Relaxed crystal structures

GdAuTe2 (C2/m), relaxed in r2SCAN:
{"group": "C2/m", "cell": {"a": 7.591, "b": 5.039, "c": 6.828, "beta": 103.5}, "sites": [["Gd", "2a", 0, 0, 0], ["Au", "2c", 0, 0, 0.5], ["Te", "4i", 0.6892, 0, 0.236]]}
